Relaxed structures: Fm-3m CeO2(111) on P-3m1 MgBe2N2(0001)

4 cells of CeO2(111) on 7 of MgBe2N2(0001), with [1-10] along [5-4-10]; the film is strained by +1.3% and +1.3% in the plane and −1.3% along its normal. The learned potential PET-MAD placed the film on the substrate, for up to three pairs of terminations. DFT then relaxed up to 6 Å on each side of the interface, with the rest of the substrate held and the rest of the film rigid, and the same atoms of each slab alone.

The interface (56 Be, 24 Ce, 28 Mg, 56 N and 48 O atoms), relaxed in r2SCAN+rVV10:
212
Lattice="-1.4686 7.6311 0 -5.8744 -5.0874 0 0 0 51.2" pbc="T T F"
Be -5.872 -1.695 6.812
Be -2.935 -1.695 6.812
Be -4.403 0.849 6.812
Be -1.466 0.849 6.812
Be -5.872 3.392 6.812
Be -2.935 3.392 6.812
Be -1.466 5.936 6.812
N -5.872 -3.391 7.159
N -4.404 -0.847 7.159
N -1.466 -0.847 7.159
N -5.872 1.697 7.159
N -2.935 1.696 7.159
N -4.404 4.24 7.159
N -1.466 4.24 7.159
Mg -4.4 -2.542 8.606
Mg -5.869 0.002 8.606
Mg -2.932 0.002 8.606
Mg -7.338 2.545 8.606
Mg -4.4 2.545 8.606
Mg -1.463 2.545 8.606
Mg -2.932 5.089 8.606
N -5.87 -1.695 10.008
N -2.933 -1.695 10.008
N -4.402 0.849 10.008
N -1.465 0.849 10.008
N -5.87 3.393 10.008
N -2.933 3.393 10.008
N -1.465 5.936 10.008
Be -5.872 -3.39 10.48
Be -4.403 -0.846 10.48
Be -1.466 -0.846 10.48
Be -5.872 1.697 10.48
Be -2.934 1.697 10.48
Be -4.403 4.241 10.48
Be -1.466 4.241 10.48
Be -5.874 -1.696 11.771
Be -2.937 -1.696 11.771
Be -4.406 0.848 11.771
Be -1.469 0.848 11.771
Be -5.874 3.392 11.771
Be -2.937 3.392 11.771
Be -1.469 5.935 11.771
N -5.874 -3.392 12.251
N -4.406 -0.848 12.251
N -1.469 -0.848 12.251
N -5.874 1.696 12.251
N -2.937 1.696 12.251
N -4.406 4.239 12.251
N -1.469 4.239 12.251
Mg -4.406 -2.544 13.647
Mg -5.874 0 13.647
Mg -2.937 0 13.647
Mg 0 0 13.647
Mg -4.406 2.544 13.647
Mg -1.469 2.544 13.647
Mg -2.937 5.087 13.647
N -5.874 -1.696 15.044
N -2.937 -1.696 15.044
N -4.406 0.848 15.044
N -1.469 0.848 15.044
N -5.874 3.392 15.044
N -2.937 3.392 15.044
N -1.469 5.935 15.044
Be -5.874 -3.392 15.523
Be -4.406 -0.848 15.523
Be -1.469 -0.848 15.523
Be -5.874 1.696 15.523
Be -2.937 1.696 15.523
Be -4.406 4.239 15.523
Be -1.469 4.239 15.523
Be -5.874 -1.696 16.825
Be -2.937 -1.696 16.825
Be -4.406 0.848 16.825
Be -1.469 0.848 16.825
Be -5.874 3.392 16.825
Be -2.937 3.392 16.825
Be -1.469 5.935 16.825
N -5.874 -3.392 17.304
N -4.406 -0.848 17.304
N -1.469 -0.848 17.304
N -5.874 1.696 17.304
N -2.937 1.696 17.304
N -4.406 4.239 17.304
N -1.469 4.239 17.304
Mg -4.406 -2.544 18.701
Mg -5.874 0 18.701
Mg -2.937 0 18.701
Mg 0 0 18.701
Mg -4.406 2.544 18.701
Mg -1.469 2.544 18.701
Mg -2.937 5.087 18.701
N -5.874 -1.696 20.097
N -2.937 -1.696 20.097
N -4.406 0.848 20.097
N -1.469 0.848 20.097
N -5.874 3.392 20.097
N -2.937 3.392 20.097
N -1.469 5.935 20.097
Be -5.874 -3.392 20.577
Be -4.406 -0.848 20.577
Be -1.469 -0.848 20.577
Be -5.874 1.696 20.577
Be -2.937 1.696 20.577
Be -4.406 4.239 20.577
Be -1.469 4.239 20.577
Be -5.881 -1.711 21.872
Be -2.946 -1.683 21.89
Be -4.379 0.836 21.878
Be -1.487 0.834 21.893
Be -5.872 3.397 21.894
Be -2.928 3.396 21.869
Be -1.462 5.947 21.861
N -5.869 1.689 22.334
N -4.4 4.242 22.322
N -1.466 4.242 22.329
N -5.886 -3.395 22.358
N -4.408 -0.847 22.355
N -1.466 -0.843 22.36
N -2.929 1.688 22.365
Mg -5.865 -0.005 23.658
Mg -4.361 2.531 23.713
Mg -2.943 5.115 23.691
Mg -4.427 -2.493 23.812
Mg -0.047 0.013 23.789
Mg -1.454 2.489 23.786
Mg -2.975 -0.039 24.008
N -5.819 3.36 25.02
N -2.895 -1.812 25.135
N -2.901 3.433 25.1
N -5.927 -1.678 25.153
N -1.424 5.904 25.19
N -4.436 0.948 25.26
N -1.419 0.799 25.438
Be -5.891 1.749 25.413
Be -4.384 4.207 25.415
Be -1.481 4.238 25.37
Be -5.702 -3.461 25.779
Be -1.528 -1.063 25.83
Be -2.849 1.84 25.836
Be -5.023 -0.48 25.896
O -5.123 -3.703 27.389
O -1.741 -1.389 27.498
O -5.375 -0.304 27.468
O -2.729 2.2 27.469
Ce -1.172 0.688 28.233
Ce -4.053 -1.919 28.307
Ce -4.757 1.833 28.31
Ce -1.871 4.507 28.302
O -4.099 4.021 28.936
O -6.896 1.484 28.979
O -6.386 -2.215 29.105
O -3.355 0.201 29.097
O -1.941 4.542 30.542
O -4.069 -1.934 30.565
O -1.111 0.636 30.566
O -4.784 1.942 30.571
Ce -6.293 -2.309 31.361
Ce -3.326 0.223 31.378
Ce -7.009 1.523 31.356
Ce -4.085 4.049 31.366
O -4.808 -4.01 32.124
O -1.883 -1.454 32.133
O -5.551 -0.194 32.097
O -2.597 2.361 32.11
O -6.28 -2.308 33.678
O -3.342 0.236 33.678
O -7.014 1.508 33.678
O -4.077 4.051 33.678
Ce -4.811 -4.004 34.446
Ce -1.874 -1.461 34.446
Ce -5.545 -0.189 34.446
Ce -2.608 2.355 34.446
O -4.077 -1.885 35.215
O -1.14 0.659 35.215
O -4.812 1.931 35.215
O -1.875 4.474 35.215
O -4.811 -4.004 36.768
O -1.874 -1.46 36.768
O -5.545 -0.188 36.768
O -2.608 2.355 36.768
Ce -4.077 -1.885 37.536
Ce -1.14 0.659 37.536
Ce -4.811 1.931 37.536
Ce -1.874 4.475 37.536
O -6.28 -2.309 38.305
O -3.343 0.235 38.305
O -7.015 1.507 38.305
O -4.077 4.051 38.305
O -4.076 -1.884 39.853
O -1.139 0.659 39.853
O -4.811 1.931 39.853
O -1.873 4.475 39.853
Ce -6.282 -2.308 40.611
Ce -3.344 0.236 40.611
Ce -7.016 1.508 40.611
Ce -4.079 4.052 40.611
O -4.81 -4.005 41.389
O -1.873 -1.461 41.389
O -5.544 -0.189 41.389
O -2.607 2.355 41.389
O -6.279 -2.308 42.884
O -3.341 0.235 42.884
O -7.013 1.507 42.884
O -4.076 4.051 42.884
Ce -4.809 -4.008 43.671
Ce -1.872 -1.465 43.671
Ce -5.543 -0.193 43.671
Ce -2.606 2.351 43.671
O -4.076 -1.885 44.389
O -1.139 0.658 44.389
O -4.81 1.93 44.389
O -1.873 4.474 44.389

The strained slab of Fm-3m CeO2(111) alone (24 Ce and 48 O atoms), relaxed in r2SCAN+rVV10:
72
Lattice="-1.4686 7.6311 0 -5.8744 -5.0874 0 0 0 30.24" pbc="T T F"
O -4.795 -4.012 6.699
O -1.857 -1.469 6.699
O -5.529 -0.197 6.699
O -2.592 2.347 6.699
Ce -4.06 -1.892 7.43
Ce -1.123 0.652 7.43
Ce -4.795 1.924 7.43
Ce -1.857 4.467 7.43
O -6.263 -2.316 8.205
O -3.326 0.227 8.205
O -6.997 1.499 8.205
O -4.06 4.043 8.205
O -4.06 -1.892 9.706
O -1.123 0.652 9.706
O -4.795 1.923 9.706
O -1.857 4.467 9.706
Ce -6.263 -2.316 10.49
Ce -3.326 0.228 10.49
Ce -6.998 1.5 10.49
Ce -4.06 4.043 10.49
O -4.794 -4.012 11.258
O -1.857 -1.468 11.258
O -5.529 -0.196 11.258
O -2.592 2.347 11.258
O -6.263 -2.316 12.808
O -3.326 0.228 12.808
O -6.997 1.5 12.808
O -4.06 4.043 12.808
Ce -4.795 -4.012 13.577
Ce -1.857 -1.469 13.577
Ce -5.529 -0.197 13.577
Ce -2.592 2.347 13.577
O -4.061 -1.893 14.346
O -1.124 0.651 14.346
O -4.795 1.923 14.346
O -1.858 4.467 14.346
O -4.794 -4.011 15.899
O -1.857 -1.468 15.899
O -5.529 -0.196 15.899
O -2.592 2.348 15.899
Ce -4.06 -1.892 16.667
Ce -1.123 0.651 16.667
Ce -4.795 1.923 16.667
Ce -1.857 4.467 16.667
O -6.264 -2.317 17.436
O -3.327 0.227 17.436
O -6.998 1.499 17.436
O -4.061 4.043 17.436
O -4.06 -1.892 18.984
O -1.123 0.651 18.984
O -4.794 1.923 18.984
O -1.857 4.467 18.984
Ce -6.265 -2.316 19.742
Ce -3.328 0.228 19.742
Ce -6.999 1.5 19.742
Ce -4.062 4.044 19.742
O -4.793 -4.012 20.52
O -1.856 -1.469 20.52
O -5.528 -0.197 20.52
O -2.591 2.347 20.52
O -6.262 -2.316 22.015
O -3.325 0.227 22.015
O -6.996 1.499 22.015
O -4.059 4.043 22.015
Ce -4.792 -4.016 22.802
Ce -1.855 -1.472 22.802
Ce -5.527 -0.201 22.802
Ce -2.59 2.343 22.802
O -4.059 -1.893 23.52
O -1.122 0.651 23.52
O -4.793 1.923 23.52
O -1.856 4.466 23.52
